Relaxed surfaces of CaIr (P63/mmc)

Miller indices refer to the conventional cell with roughly a = 4.8 Å, c = 4.8 Å. A slab's termination, or an adsorbate's site, needn't be the most stable one. Unless it was free, the lattice is the bulk crystal's, which may come from another functional.

A (10-10) slab with Ca2 beyond the crystal's formula (Ca8Ir6), relaxed in r2SCAN:
14
Lattice="4.832 0 0 0 4.7925 0 0 0 28.9687" pbc="T T F"
Ca 2.416 1.198 7.602
Ca 0 3.594 9.077
Ir 2.416 0.002 10.251
Ir 2.416 2.394 10.251
Ca 0 1.198 11.722
Ca 2.416 3.594 13.092
Ir 0 0 14.484
Ir 0 2.396 14.484
Ca 2.416 1.198 15.877
Ca 0 3.594 17.246
Ir 2.416 2.399 18.718
Ir 2.416 4.79 18.718
Ca 0 1.198 19.892
Ca 2.416 3.594 21.367

A (10-10) slab with Ca6 beyond the crystal's formula (Ca14Ir8), relaxed in r2SCAN:
22
Lattice="4.7925 0 0 0 9.6639 0 0 0 28.9687" pbc="T T F"
Ca 1.198 7.248 7.577
Ca 3.594 0.03 9.055
Ca 3.594 4.802 9.055
Ir 0 7.248 10.199
Ir 2.396 7.248 10.199
Ca 1.198 4.973 11.792
Ca 1.198 9.523 11.792
Ca 3.594 7.248 13.059
Ca 3.594 2.416 13.211
Ir 0 0 14.484
Ir 2.396 0 14.484
Ir 0 4.832 14.484
Ir 2.396 4.832 14.484
Ca 1.198 7.248 15.758
Ca 1.198 2.416 15.91
Ca 3.594 0.141 17.177
Ca 3.594 4.691 17.177
Ir 0 2.416 18.77
Ir 2.396 2.416 18.77
Ca 1.198 4.862 19.913
Ca 1.198 9.634 19.913
Ca 3.594 2.416 21.392

A (10-10) slab with Ca4 beyond the crystal's formula (Ca8Ir4), relaxed in r2SCAN:
12
Lattice="4.832 0 0 0 4.7925 0 0 0 30.3635" pbc="T T F"
Ca 2.013 3.596 8.021
Ca 4.429 1.198 10.318
Ca 2.013 3.594 11.85
Ir 4.429 0.002 13.054
Ir 4.429 2.394 13.054
Ca 2.013 1.198 14.512
Ca 4.429 3.594 15.852
Ir 2.013 2.398 17.31
Ir 2.013 4.791 17.31
Ca 4.429 1.198 18.514
Ca 2.013 3.594 20.045
Ca 4.429 1.196 22.343

A (10-10) slab with Ca2 beyond the crystal's formula (Ca14Ir12), relaxed in r2SCAN:
26
Lattice="4.832 0 0 0 9.5849 0 0 0 28.9687" pbc="T T F"
Ca 2.416 1.2 7.612
Ca 0 3.801 9.021
Ca 0 8.181 9.031
Ir 2.416 0.011 10.198
Ir 2.416 2.407 10.188
Ir 2.416 4.807 10.297
Ir 2.416 7.197 10.332
Ca 0 1.195 11.641
Ca 0 6.001 11.797
Ca 2.416 3.598 13.061
Ca 2.416 8.39 13.1
Ir 0 2.393 14.422
Ir 0 0 14.484
Ir 0 4.792 14.484
Ir 0 7.192 14.547
Ca 2.416 1.195 15.868
Ca 2.416 5.987 15.908
Ca 0 3.584 17.172
Ca 0 8.39 17.327
Ir 2.416 2.388 18.637
Ir 2.416 4.778 18.671
Ir 2.416 7.178 18.78
Ir 2.416 9.574 18.771
Ca 0 1.404 19.937
Ca 0 5.784 19.948
Ca 2.416 8.385 21.357
